Relaxed structures: NaHf2N3

In NaHf2N3, a fraction x of the Hf atoms was replaced by Zr. Every composition used one cell of 12 atoms with 4 of these sites, and the atoms and the lattice relaxed.

Na2Hf3ZrN6 (Cm), relaxed in PBEsol:
{"group": "Cm", "cell": {"a": 17.507, "b": 3.232, "c": 5.599, "beta": 108.65}, "sites": [["Hf", "2a", 0.1655, 0.5, 0.3325], ["Hf", "2a", 0.3351, 0.5, 0.1686], ["Hf", "2a", 0.3353, 0, 0.6684], ["N", "2a", 0.1057, 0.5, 0.9413], ["N", "2a", 0.1061, 0, 0.4372], ["N", "2a", 0.2504, 0, 0.2521], ["N", "2a", 0.2504, 0.5, 0.7487], ["N", "2a", 0.3936, 0, 0.0607], ["N", "2a", 0.3939, 0.5, 0.5602], ["Na", "2a", 0.4997, 0, 0.4987], ["Na", "2a", 0.4999, 0.5, 0.0009], ["Zr", "2a", 0.1644, 0, 0.8308]]}

NaHfZrN3 (C2/m), relaxed in PBEsol:
{"group": "C2/m", "cell": {"a": 17.518, "b": 3.241, "c": 5.614, "beta": 108.68}, "sites": [["Hf", "4i", 0.0845, 0, 0.4177], ["N", "2a", 0, 0, 0], ["N", "2d", 0, 0.5, 0.5], ["N", "4i", 0.1437, 0.5, 0.3129], ["N", "4i", 0.1444, 0, 0.8083], ["Na", "4i", 0.2497, 0.5, 0.7477], ["Zr", "4i", 0.0858, 0.5, 0.9193]]}

Na2HfZr3N6 (Cm), relaxed in PBEsol:
{"group": "Cm", "cell": {"a": 17.53, "b": 3.25, "c": 5.629, "beta": 108.73}, "sites": [["Hf", "2a", 0.1653, 0.5, 0.3322], ["N", "2a", 0.1059, 0.5, 0.9415], ["N", "2a", 0.1062, 0, 0.4374], ["N", "2a", 0.2496, 0, 0.2514], ["N", "2a", 0.2496, 0.5, 0.7478], ["N", "2a", 0.3942, 0, 0.0613], ["N", "2a", 0.3945, 0.5, 0.5607], ["Na", "2a", 0, 0.5, 0.4989], ["Na", "2a", 0.0003, 0, 0.0014], ["Zr", "2a", 0.1641, 0, 0.8305], ["Zr", "2a", 0.335, 0.5, 0.1686], ["Zr", "2a", 0.3353, 0, 0.6684]]}

NaZr2N3 (P-3m1), relaxed in r2SCAN:
{"group": "P-3m1", "cell": {"a": 3.278, "c": 8.34}, "sites": [["N", "1b", 0, 0, 0.5], ["N", "2d", "1/3", "2/3", 0.2112], ["Na", "1a", 0, 0, 0], ["Zr", "2d", "1/3", "2/3", 0.6718]]}

NaZr2N3 (P-3m1), relaxed in PBEsol:
{"group": "P-3m1", "cell": {"a": 3.258, "c": 8.304}, "sites": [["N", "1b", 0, 0, 0.5], ["N", "2d", "1/3", "2/3", 0.2115], ["Na", "1a", 0, 0, 0], ["Zr", "2d", "1/3", "2/3", 0.6706]]}
